Relaxed structures from a DFT study of the gas-phase ligand exchange MoOF4 + Al(CH3)3 → MoO(CH3)F3 + Al(CH3)2F

They can include metastable forms and fragments. Learned potentials proposed many of the starting structures.

A free molecule (1 C, 3 F, 3 H, 1 Mo and 1 O atoms, singlet), relaxed in ωB97X-D3(BJ):
9
pbc="F F F"
Mo 0.521 -0.189 0.73
C -0.669 0.124 -0.981
H -1.581 -0.483 -0.912
H -0.931 1.195 -0.979
H -0.09 -0.117 -1.882
F -1.125 -0.216 1.565
F 1.107 0.956 2.06
F 1.836 0.51 -0.362
O 0.932 -1.779 0.762

The products' complex (1 Al, 3 C, 4 F, 9 H, 1 Mo and 1 O atoms, singlet), relaxed in ωB97X-D3(BJ):
19
pbc="F F F"
Mo -0.263 -1.486 -1.567
F -1.216 -0.108 -0.302
F 1.144 -2.363 -2.305
F 1.221 -0.091 -0.637
F -0.453 0.031 -2.606
O -1.585 -2.355 -1.981
Al 0.136 1.032 0.256
C -0.032 2.75 -0.63
H -0.128 2.643 -1.722
H -0.918 3.302 -0.27
H 0.844 3.393 -0.433
C -0.116 -2.354 0.35
H 0.696 -1.895 0.925
H 0.133 -3.397 0.078
H -1.065 -2.322 0.897
C 0.362 0.823 2.18
H 1.371 1.144 2.493
H -0.353 1.46 2.728
H 0.222 -0.208 2.545

The products' complex (1 Al, 3 C, 4 F, 9 H, 1 Mo and 1 O atoms, singlet), relaxed in ωB97X-V:
19
pbc="F F F"
Mo -0.258 -1.484 -1.563
F -1.211 -0.111 -0.295
F 1.15 -2.356 -2.301
F 1.207 -0.103 -0.632
F -0.45 0.036 -2.595
O -1.581 -2.348 -1.989
Al 0.134 1.04 0.261
C -0.027 2.754 -0.639
H -0.132 2.641 -1.731
H -0.906 3.317 -0.277
H 0.856 3.392 -0.454
C -0.126 -2.372 0.346
H 0.683 -1.925 0.937
H 0.124 -3.412 0.059
H -1.08 -2.351 0.89
C 0.365 0.837 2.188
H 1.36 1.201 2.504
H -0.377 1.444 2.737
H 0.269 -0.199 2.553

An intermediate (1 Al, 3 C, 4 F, 9 H, 1 Mo and 1 O atoms, singlet), relaxed in ωB97X-D3(BJ):
19
pbc="F F F"
Mo -0.239 -0.603 2.177
F -1.09 0.404 3.432
F 0.597 -1.434 0.528
F 1.282 0.423 2.253
F -1.818 -1.283 1.54
O 0.278 -1.898 3.034
Al 0.292 -0.144 -0.765
C -0.833 1.117 0.463
H -1.915 0.956 0.349
H -0.659 1.761 1.342
H -0.539 1.813 -0.35
C -0.953 -0.901 -2.056
H -0.474 -1.669 -2.686
H -1.347 -0.128 -2.739
H -1.819 -1.372 -1.56
C 2.035 0.621 -1.173
H 1.956 1.464 -1.882
H 2.542 0.998 -0.269
H 2.703 -0.123 -1.638

An intermediate (1 Al, 3 C, 4 F, 9 H, 1 Mo and 1 O atoms, singlet), relaxed in ωB97X-V:
19
pbc="F F F"
Mo 0.371 -0.242 2.242
F -0.127 0.897 3.57
F 0.8 -1.306 0.55
F 1.874 0.736 1.868
F -1.335 -0.892 2.057
O 1.051 -1.488 3.06
Al 0.05 -0.301 -0.795
C -0.459 1.293 0.495
H -1.25 1.408 -0.277
H -1.035 1.584 1.394
H 0.293 2.078 0.318
C -1.522 -1.272 -1.414
H -1.24 -2.219 -1.908
H -2.1 -0.69 -2.155
H -2.209 -1.528 -0.588
C 1.485 0.378 -1.924
H 1.138 1.199 -2.578
H 2.328 0.77 -1.328
H 1.888 -0.407 -2.588

The reactants' complex (1 Al, 3 C, 4 F, 9 H, 1 Mo and 1 O atoms, singlet), relaxed in ωB97X-D3(BJ):
19
pbc="F F F"
Mo -0.607 1.648 1.92
F -1.1 2.721 3.311
F -0.688 1.147 0.096
F 0.388 3.044 1.297
F -2.263 0.892 2.016
O 0.435 0.596 2.591
Al 0.202 -0.594 -0.787
C -0.522 -0.407 -2.596
H -0.203 0.531 -3.081
H -0.179 -1.232 -3.246
H -1.625 -0.433 -2.61
C 2.042 -0.006 -0.419
H 2.765 -0.685 -0.906
H 2.306 0.005 0.653
H 2.243 1.002 -0.825
C -0.662 -1.845 0.463
H -1.755 -1.696 0.512
H -0.51 -2.884 0.119
H -0.269 -1.804 1.494
